Relaxed crystal structures

PbSnTeO6 (P-31c), relaxed in r2SCAN:
{"group": "P-31c", "cell": {"a": 5.348, "c": 10.741}, "sites": [["Pb", "2b", 0, 0, 0], ["Sn", "2c", "1/3", "2/3", 0.25], ["Te", "2d", "2/3", "1/3", 0.25], ["O", "12i", 0.0184, 0.3869, 0.6477]]}

K3Tl(TeO3)2 (P-3), relaxed in r2SCAN:
{"group": "P-3", "cell": {"a": 6.332, "c": 7.069}, "sites": [["K", "1a", 0, 0, 0], ["K", "2d", "1/3", "2/3", 0.3844], ["Tl", "1b", 0, 0, 0.5], ["Te", "2d", "1/3", "2/3", 0.8666], ["O", "6g", 0.0979, 0.385, 0.745]]}
